Relaxed structures from a DFT study of CHCHCHCC adsorbed on Si-terminated CoSi2(111) precovered with 16.1 Si per nm²

They can include metastable forms and reference structures, such as a clean host or a free molecule. Learned potentials proposed many of the starting structures, and made any amorphous part.

A slab (C5Co36H3Si90), relaxed in rev-vdW-DF2 with the first 54 atoms held:
134
Lattice="11.3475 0 0 -5.6737 9.8272 0 0 0 30" pbc="T T F"
Si 0 2.184 6
Si 3.783 2.184 6
Si 7.565 2.184 6
Si -1.891 5.46 6
Si 1.891 5.46 6
Si 5.674 5.46 6
Si -3.782 8.735 6
Si 0 8.735 6
Si 3.783 8.735 6
Co 1.891 1.092 6.772
Co 5.674 1.092 6.772
Co 9.456 1.092 6.772
Co 0 4.368 6.772
Co 3.783 4.368 6.772
Co 7.565 4.368 6.772
Co -1.891 7.643 6.772
Co 1.891 7.643 6.772
Co 5.674 7.643 6.772
Si 0 0 7.544
Si 3.783 0 7.544
Si 7.565 0 7.544
Si -1.891 3.276 7.544
Si 1.891 3.276 7.544
Si 5.674 3.276 7.544
Si -3.783 6.552 7.544
Si 0 6.552 7.544
Si 3.783 6.552 7.544
Si 1.891 1.092 9.088
Si 5.674 1.092 9.088
Si 9.456 1.092 9.088
Si 0 4.368 9.088
Si 3.783 4.368 9.088
Si 7.565 4.368 9.088
Si -1.891 7.643 9.088
Si 1.891 7.643 9.088
Si 5.674 7.643 9.088
Co 0 0 9.861
Co 3.783 0 9.861
Co 7.565 0 9.861
Co -1.891 3.276 9.861
Co 1.891 3.276 9.861
Co 5.674 3.276 9.861
Co -3.783 6.552 9.861
Co 0 6.552 9.861
Co 3.783 6.552 9.861
Si 0 2.184 10.633
Si 3.783 2.184 10.633
Si 7.565 2.184 10.633
Si -1.891 5.46 10.633
Si 1.891 5.46 10.633
Si 5.674 5.46 10.633
Si -3.782 8.735 10.633
Si 0 8.735 10.633
Si 3.783 8.735 10.633
Si -1.874 3.259 12.183
Si 1.909 3.262 12.185
Si 5.699 3.262 12.18
Si -3.763 6.539 12.177
Si 0.025 6.542 12.179
Si 3.81 6.556 12.184
Si -5.654 9.808 12.185
Si -1.868 9.812 12.18
Si 1.91 9.814 12.183
Co 3.803 2.169 12.941
Co -1.872 5.449 12.937
Co 1.921 5.459 12.938
Co 5.693 5.45 12.942
Co -3.759 8.719 12.949
Co 0.007 2.165 12.954
Co 7.59 2.167 12.952
Co 0.02 8.72 12.952
Co 3.794 8.741 12.976
Si 1.907 1.08 13.693
Si 5.691 1.082 13.707
Si 0.023 4.359 13.682
Si 3.804 4.356 13.699
Si 7.576 4.357 13.699
Si -1.877 7.635 13.713
Si 1.909 7.641 13.734
Si 5.684 7.636 13.71
Si 9.467 1.087 13.763
Si 0.007 2.169 15.242
Si 3.8 2.168 15.231
Si 7.56 2.166 15.245
Si -1.894 5.456 15.211
Si 1.944 5.465 15.219
Si 5.687 5.46 15.236
Si -3.772 8.715 15.24
Si 0.013 8.744 15.239
Si 3.781 8.753 15.282
Co 1.894 1.075 16.029
Co 0.048 4.396 16.017
Co 7.577 4.361 16.044
Co 5.676 7.649 16.047
Co 5.686 1.082 16.064
Co 3.811 4.364 16.052
Co -1.872 7.628 16.088
Co 1.896 7.649 16.115
Co 9.452 1.122 16.178
Si 0.019 6.549 16.62
Si 1.942 3.249 16.718
Si -1.865 3.318 16.676
Si 3.783 0.004 16.772
Si 7.553 0.003 16.831
Si 5.681 3.264 16.77
Si 3.801 6.541 16.776
Si 7.556 6.544 16.754
Si 5.678 9.817 16.788
Si 0.012 4.078 18.207
Si 1.873 0.985 18.332
Si 5.641 1.06 18.386
Si 3.731 4.313 18.371
Si 7.481 4.318 18.351
Si -1.949 7.648 18.371
Si 1.848 7.615 18.44
Si 5.631 7.58 18.379
Si 9.421 0.929 18.509
Si 9.337 3.151 19.319
Si 1.881 3.108 19.398
Si 5.602 3.226 19.439
Si 3.736 6.483 19.428
Si 7.523 6.491 19.379
Si -1.929 9.808 19.445
Si 5.694 9.714 19.465
Si 1.813 9.768 19.491
C -0.451 5.18 19.607
Si -0.021 6.925 19.764
C -1.343 4.529 20.481
C -0.487 7.278 21.508
C -1.792 5.115 21.665
H -0.228 8.2 22.033
C -1.303 6.369 22.156
H -2.52 4.587 22.285
H -1.647 6.636 23.162

A slab (C5Co36H3Si90), relaxed in rev-vdW-DF2 with the first 54 atoms held:
134
Lattice="11.3475 0 0 -5.6737 9.8272 0 0 0 30" pbc="T T F"
Si 0 2.184 6
Si 3.783 2.184 6
Si 7.565 2.184 6
Si -1.891 5.46 6
Si 1.891 5.46 6
Si 5.674 5.46 6
Si -3.782 8.735 6
Si 0 8.735 6
Si 3.783 8.735 6
Co 1.891 1.092 6.772
Co 5.674 1.092 6.772
Co 9.456 1.092 6.772
Co 0 4.368 6.772
Co 3.783 4.368 6.772
Co 7.565 4.368 6.772
Co -1.891 7.643 6.772
Co 1.891 7.643 6.772
Co 5.674 7.643 6.772
Si 0 0 7.544
Si 3.783 0 7.544
Si 7.565 0 7.544
Si -1.891 3.276 7.544
Si 1.891 3.276 7.544
Si 5.674 3.276 7.544
Si -3.783 6.552 7.544
Si 0 6.552 7.544
Si 3.783 6.552 7.544
Si 1.891 1.092 9.088
Si 5.674 1.092 9.088
Si 9.456 1.092 9.088
Si 0 4.368 9.088
Si 3.783 4.368 9.088
Si 7.565 4.368 9.088
Si -1.891 7.643 9.088
Si 1.891 7.643 9.088
Si 5.674 7.643 9.088
Co 0 0 9.861
Co 3.783 0 9.861
Co 7.565 0 9.861
Co -1.891 3.276 9.861
Co 1.891 3.276 9.861
Co 5.674 3.276 9.861
Co -3.783 6.552 9.861
Co 0 6.552 9.861
Co 3.783 6.552 9.861
Si 0 2.184 10.633
Si 3.783 2.184 10.633
Si 7.565 2.184 10.633
Si -1.891 5.46 10.633
Si 1.891 5.46 10.633
Si 5.674 5.46 10.633
Si -3.782 8.735 10.633
Si 0 8.735 10.633
Si 3.783 8.735 10.633
Si -1.872 3.26 12.178
Si 1.907 3.267 12.181
Si 5.696 3.268 12.18
Si -3.769 6.542 12.178
Si 0.028 6.547 12.178
Si 3.805 6.556 12.186
Si -5.657 9.805 12.185
Si -1.874 9.809 12.182
Si 1.927 9.803 12.186
Co 0.01 2.164 12.944
Co 3.8 2.174 12.938
Co 7.591 2.159 12.938
Co -1.868 5.456 12.923
Co 1.917 5.461 12.944
Co 5.686 5.463 12.949
Co 0.031 8.722 12.947
Co -3.772 8.71 12.963
Co 3.811 8.726 13.006
Si 1.906 1.078 13.687
Si 5.688 1.082 13.697
Si 0.022 4.357 13.677
Si 3.799 4.36 13.705
Si 7.576 4.357 13.664
Si -1.871 7.643 13.7
Si 1.914 7.638 13.747
Si 9.471 1.08 13.753
Si 5.687 7.632 13.775
Si 0.011 2.16 15.227
Si 3.779 2.181 15.224
Si 7.56 2.152 15.224
Si -1.888 5.47 15.186
Si 1.923 5.464 15.229
Si 5.658 5.461 15.241
Si 0.037 8.755 15.233
Si -3.781 8.718 15.254
Si 3.801 8.736 15.32
Co 1.886 1.075 16.022
Co 0.016 4.368 16.013
Co 7.567 4.355 15.984
Co 5.683 1.095 16.054
Co 3.784 4.368 16.065
Co 1.903 7.64 16.137
Co -1.837 7.652 16.064
Co 9.463 1.119 16.16
Co 5.699 7.616 16.198
Si -1.883 3.311 16.575
Si 0.019 6.535 16.617
Si 3.789 0.035 16.732
Si 1.902 3.25 16.744
Si 5.664 3.263 16.735
Si -3.724 6.524 16.698
Si 0.004 0.002 16.821
Si 7.562 0.016 16.82
Si 3.775 6.525 16.846
Si 1.838 1.074 18.326
Si 0.027 4.287 18.28
Si 7.437 4.261 18.251
Si -2.136 7.798 18.289
Si 5.59 1.053 18.373
Si 3.737 4.331 18.388
Si 9.4 1.12 18.532
Si 1.858 7.614 18.479
Si 5.507 7.661 18.529
Si 7.382 6.404 19.249
Si -1.954 3.431 19.348
Si 3.65 0.059 19.44
Si 1.851 3.187 19.392
Si 5.595 3.214 19.434
Si 11.316 0.03 19.485
Si 3.696 6.483 19.511
Si 1.797 9.81 19.452
C -1.41 6.688 19.583
Si 0.349 6.215 19.662
C -2.376 5.963 20.229
C -2.034 4.734 20.999
C 0.41 5.382 21.329
H 8.495 4.341 21.618
C -0.732 4.753 21.72
H 1.298 5.306 21.961
H -0.717 4.166 22.647

A slab (C5Co36H3Si90), relaxed in rev-vdW-DF2 with the first 54 atoms held:
134
Lattice="11.3475 0 0 -5.6737 9.8272 0 0 0 30" pbc="T T F"
Si 0 2.184 6
Si 3.783 2.184 6
Si 7.565 2.184 6
Si -1.891 5.46 6
Si 1.891 5.46 6
Si 5.674 5.46 6
Si -3.782 8.735 6
Si 0 8.735 6
Si 3.783 8.735 6
Co 1.891 1.092 6.772
Co 5.674 1.092 6.772
Co 9.456 1.092 6.772
Co 0 4.368 6.772
Co 3.783 4.368 6.772
Co 7.565 4.368 6.772
Co -1.891 7.643 6.772
Co 1.891 7.643 6.772
Co 5.674 7.643 6.772
Si 0 0 7.544
Si 3.783 0 7.544
Si 7.565 0 7.544
Si -1.891 3.276 7.544
Si 1.891 3.276 7.544
Si 5.674 3.276 7.544
Si -3.783 6.552 7.544
Si 0 6.552 7.544
Si 3.783 6.552 7.544
Si 1.891 1.092 9.088
Si 5.674 1.092 9.088
Si 9.456 1.092 9.088
Si 0 4.368 9.088
Si 3.783 4.368 9.088
Si 7.565 4.368 9.088
Si -1.891 7.643 9.088
Si 1.891 7.643 9.088
Si 5.674 7.643 9.088
Co 0 0 9.861
Co 3.783 0 9.861
Co 7.565 0 9.861
Co -1.891 3.276 9.861
Co 1.891 3.276 9.861
Co 5.674 3.276 9.861
Co -3.783 6.552 9.861
Co 0 6.552 9.861
Co 3.783 6.552 9.861
Si 0 2.184 10.633
Si 3.783 2.184 10.633
Si 7.565 2.184 10.633
Si -1.891 5.46 10.633
Si 1.891 5.46 10.633
Si 5.674 5.46 10.633
Si -3.782 8.735 10.633
Si 0 8.735 10.633
Si 3.783 8.735 10.633
Si -1.877 3.25 12.18
Si 1.912 3.267 12.181
Si 5.696 3.266 12.181
Si -3.767 6.538 12.176
Si 0.025 6.543 12.184
Si 3.806 6.539 12.18
Si -1.868 9.817 12.184
Si 1.923 9.815 12.185
Si 5.679 9.809 12.181
Co 0.015 2.166 12.943
Co 3.806 2.173 12.949
Co -1.874 5.436 12.924
Co -3.776 8.727 12.936
Co 0.033 8.732 12.948
Co 7.577 2.169 12.963
Co 1.915 5.457 12.951
Co 5.696 5.453 12.954
Co 3.797 8.71 12.976
Si 1.902 1.092 13.703
Si 5.69 1.091 13.736
Si 9.469 1.077 13.719
Si 0.022 4.349 13.689
Si 7.576 4.349 13.713
Si 3.8 4.361 13.704
Si -1.877 7.632 13.659
Si 1.912 7.632 13.746
Si 5.681 7.634 13.734
Si -0.003 2.164 15.238
Si 3.795 2.215 15.237
Si -1.885 5.408 15.19
Si 5.665 5.447 15.242
Si 1.924 5.45 15.238
Si -3.809 8.75 15.207
Si 0.046 8.754 15.225
Si 7.564 2.171 15.269
Si 3.784 8.708 15.283
Co 0.007 4.344 16.035
Co -1.884 7.619 15.983
Co 1.898 1.094 16.063
Co 5.661 1.085 16.135
Co 9.452 1.062 16.056
Co 3.794 4.37 16.067
Co 7.573 4.356 16.087
Co 5.697 7.629 16.129
Co 1.873 7.622 16.16
Si -1.903 9.8 16.54
Si -3.756 6.535 16.556
Si -0.022 6.517 16.562
Si 0.009 0.005 16.802
Si 7.568 -0.001 16.833
Si -1.876 3.254 16.774
Si 1.903 3.289 16.77
Si 5.678 3.289 16.806
Si 3.794 6.549 16.827
Si -1.83 7.81 18.241
Si 0.029 4.469 18.338
Si 1.879 1.242 18.379
Si 9.503 1.154 18.38
Si 3.832 4.449 18.388
Si 7.646 4.472 18.422
Si 5.789 1.241 18.472
Si 1.946 7.726 18.508
Si 5.749 7.733 18.479
Si 3.82 0.234 19.279
Si -3.602 6.695 19.342
Si -1.811 3.339 19.398
Si 1.921 3.43 19.425
Si -0.048 6.697 19.351
Si 0.043 0.127 19.451
Si 7.658 0.114 19.494
Si 5.746 3.44 19.464
Si 3.858 6.621 19.471
C -2.196 9.412 20.944
C -0.558 6.098 21.059
C -2.673 8.313 21.248
C -2.994 6.916 21.269
H 0.196 5.451 21.528
C -1.782 6.082 21.631
H 7.486 6.662 21.898
H -1.936 5.43 22.5

A slab (C5Co36H3Si90), relaxed in rev-vdW-DF2 with the first 54 atoms held:
134
Lattice="11.3475 0 0 -5.6737 9.8272 0 0 0 30" pbc="T T F"
Si 0 2.184 6
Si 3.783 2.184 6
Si 7.565 2.184 6
Si -1.891 5.46 6
Si 1.891 5.46 6
Si 5.674 5.46 6
Si -3.782 8.735 6
Si 0 8.735 6
Si 3.783 8.735 6
Co 1.891 1.092 6.772
Co 5.674 1.092 6.772
Co 9.456 1.092 6.772
Co 0 4.368 6.772
Co 3.783 4.368 6.772
Co 7.565 4.368 6.772
Co -1.891 7.643 6.772
Co 1.891 7.643 6.772
Co 5.674 7.643 6.772
Si 0 0 7.544
Si 3.783 0 7.544
Si 7.565 0 7.544
Si -1.891 3.276 7.544
Si 1.891 3.276 7.544
Si 5.674 3.276 7.544
Si -3.783 6.552 7.544
Si 0 6.552 7.544
Si 3.783 6.552 7.544
Si 1.891 1.092 9.088
Si 5.674 1.092 9.088
Si 9.456 1.092 9.088
Si 0 4.368 9.088
Si 3.783 4.368 9.088
Si 7.565 4.368 9.088
Si -1.891 7.643 9.088
Si 1.891 7.643 9.088
Si 5.674 7.643 9.088
Co 0 0 9.861
Co 3.783 0 9.861
Co 7.565 0 9.861
Co -1.891 3.276 9.861
Co 1.891 3.276 9.861
Co 5.674 3.276 9.861
Co -3.783 6.552 9.861
Co 0 6.552 9.861
Co 3.783 6.552 9.861
Si 0 2.184 10.633
Si 3.783 2.184 10.633
Si 7.565 2.184 10.633
Si -1.891 5.46 10.633
Si 1.891 5.46 10.633
Si 5.674 5.46 10.633
Si -3.782 8.735 10.633
Si 0 8.735 10.633
Si 3.783 8.735 10.633
Si -1.863 3.261 12.182
Si 1.921 3.263 12.187
Si 5.699 3.263 12.179
Si -3.755 6.536 12.18
Si 0.028 6.535 12.186
Si 3.811 6.533 12.183
Si -5.646 9.818 12.185
Si -1.867 9.815 12.18
Si 1.92 9.812 12.183
Co 7.589 2.169 12.94
Co -1.864 5.443 12.946
Co 0.025 8.723 12.939
Co 3.808 8.721 12.944
Co 0.024 2.18 12.956
Co 3.808 2.17 12.956
Co 1.913 5.448 12.955
Co 5.699 5.445 12.951
Co -3.761 8.723 12.95
Si 1.909 1.083 13.714
Si 5.69 1.089 13.707
Si 9.48 1.084 13.708
Si 0.021 4.356 13.734
Si 3.806 4.355 13.712
Si 7.581 4.357 13.702
Si -1.88 7.633 13.697
Si 1.915 7.634 13.715
Si 5.697 7.629 13.71
Si 7.581 2.199 15.225
Si -1.897 5.433 15.234
Si 1.934 5.441 15.245
Si -0.003 8.743 15.21
Si 3.83 8.717 15.23
Si 0.021 2.187 15.26
Si 3.802 2.172 15.257
Si 5.69 5.447 15.253
Si -3.771 8.73 15.251
Co -1.878 7.636 16.046
Co 1.903 1.09 16.058
Co 5.699 1.077 16.072
Co 9.47 1.089 16.054
Co 0.019 4.382 16.113
Co 3.8 4.359 16.062
Co 7.582 4.355 16.059
Co 5.689 7.633 16.063
Co 1.914 7.658 16.09
Si 0.012 6.568 16.547
Si 7.588 0.009 16.573
Si -1.881 3.265 16.796
Si 1.913 3.264 16.8
Si 5.688 3.262 16.788
Si -3.77 6.537 16.781
Si 3.804 6.538 16.795
Si -5.659 9.819 16.78
Si -1.883 9.818 16.784
Si 1.921 1.022 18.385
Si 5.718 1.011 18.405
Si 9.454 1.015 18.366
Si 0.018 4.235 18.444
Si 3.812 4.298 18.39
Si 7.574 4.312 18.381
Si -1.876 7.573 18.367
Si 1.926 7.562 18.41
Si 5.697 7.583 18.392
Si 0.022 6.422 19.328
Si 1.943 3.175 19.449
Si 5.7 3.199 19.424
Si 9.442 3.179 19.42
Si 3.822 6.465 19.433
Si 7.585 6.483 19.42
Si -1.867 9.743 19.402
Si 5.692 9.767 19.41
Si 1.936 9.721 19.456
C 0.161 6.907 21.04
C 7.857 0.343 21.229
H 8.556 1.19 21.285
C 0.411 7.774 21.893
C 1.635 9.813 22.453
C 0.777 8.751 22.787
H 7.591 0.623 23.299
H 0.408 8.685 23.813

A slab (C5Co36H3Si90), relaxed in rev-vdW-DF2 with the first 54 atoms held:
134
Lattice="11.3475 0 0 -5.6737 9.8272 0 0 0 30" pbc="T T F"
Si 0 2.184 6
Si 3.783 2.184 6
Si 7.565 2.184 6
Si -1.891 5.46 6
Si 1.891 5.46 6
Si 5.674 5.46 6
Si -3.782 8.735 6
Si 0 8.735 6
Si 3.783 8.735 6
Co 1.891 1.092 6.772
Co 5.674 1.092 6.772
Co 9.456 1.092 6.772
Co 0 4.368 6.772
Co 3.783 4.368 6.772
Co 7.565 4.368 6.772
Co -1.891 7.643 6.772
Co 1.891 7.643 6.772
Co 5.674 7.643 6.772
Si 0 0 7.544
Si 3.783 0 7.544
Si 7.565 0 7.544
Si -1.891 3.276 7.544
Si 1.891 3.276 7.544
Si 5.674 3.276 7.544
Si -3.783 6.552 7.544
Si 0 6.552 7.544
Si 3.783 6.552 7.544
Si 1.891 1.092 9.088
Si 5.674 1.092 9.088
Si 9.456 1.092 9.088
Si 0 4.368 9.088
Si 3.783 4.368 9.088
Si 7.565 4.368 9.088
Si -1.891 7.643 9.088
Si 1.891 7.643 9.088
Si 5.674 7.643 9.088
Co 0 0 9.861
Co 3.783 0 9.861
Co 7.565 0 9.861
Co -1.891 3.276 9.861
Co 1.891 3.276 9.861
Co 5.674 3.276 9.861
Co -3.783 6.552 9.861
Co 0 6.552 9.861
Co 3.783 6.552 9.861
Si 0 2.184 10.633
Si 3.783 2.184 10.633
Si 7.565 2.184 10.633
Si -1.891 5.46 10.633
Si 1.891 5.46 10.633
Si 5.674 5.46 10.633
Si -3.782 8.735 10.633
Si 0 8.735 10.633
Si 3.783 8.735 10.633
Si -1.866 3.264 12.178
Si 1.918 3.273 12.185
Si 5.689 3.263 12.178
Si -3.76 6.54 12.178
Si 0.03 6.544 12.187
Si 3.794 6.538 12.184
Si -5.654 9.817 12.181
Si -1.868 9.816 12.18
Si 1.913 9.807 12.18
Co 0.027 2.18 12.946
Co 7.58 2.166 12.929
Co -1.86 5.449 12.942
Co 5.683 5.449 12.939
Co -3.763 8.723 12.946
Co 3.804 2.175 12.954
Co 1.907 5.453 12.983
Co 0.026 8.728 12.957
Co 3.797 8.719 12.951
Si 1.909 1.077 13.706
Si 5.682 1.081 13.722
Si 9.482 1.081 13.686
Si 0.02 4.359 13.741
Si 3.792 4.359 13.732
Si 7.581 4.367 13.667
Si -1.874 7.638 13.701
Si 5.692 7.636 13.701
Si 1.906 7.632 13.75
Si 0.045 2.177 15.233
Si 3.769 2.164 15.242
Si 7.574 2.177 15.186
Si -1.862 5.486 15.224
Si 5.669 5.484 15.219
Si -3.772 8.729 15.243
Si -0.004 8.724 15.247
Si 3.806 8.714 15.237
Si 1.896 5.454 15.291
Co 9.479 1.108 16.038
Co 7.582 4.377 16.002
Co 1.907 1.084 16.065
Co 5.687 1.104 16.125
Co 0.005 4.361 16.132
Co 3.801 4.356 16.105
Co -1.869 7.648 16.054
Co 5.677 7.641 16.059
Co 1.9 7.659 16.141
Si 7.595 0.026 16.581
Si -1.894 3.281 16.564
Si 5.703 3.294 16.564
Si -3.77 6.559 16.744
Si 1.899 3.255 16.816
Si -0.007 6.544 16.819
Si 3.798 6.538 16.817
Si -5.663 9.82 16.769
Si -1.893 9.815 16.796
Si 9.401 0.958 18.331
Si 7.507 4.316 18.274
Si 1.847 1.003 18.388
Si 3.767 4.257 18.444
Si -1.922 7.569 18.373
Si 5.647 7.568 18.382
Si 5.631 0.948 18.451
Si -0.107 4.24 18.493
Si 1.857 7.417 18.473
Si 1.842 9.591 19.326
Si 5.691 3.148 19.373
Si 9.244 3.112 19.354
Si 1.837 3.162 19.439
Si 7.539 6.455 19.382
Si 5.623 9.731 19.417
Si -0.1 6.422 19.478
Si 3.799 6.424 19.474
Si -1.976 9.708 19.453
C 7.825 0.373 21.015
C 6.151 3.751 21.096
C 8.224 1.513 21.279
C 8.56 2.902 21.312
H 5.392 4.392 21.562
C 7.37 3.75 21.678
H 9.432 3.127 21.947
H 7.531 4.396 22.549
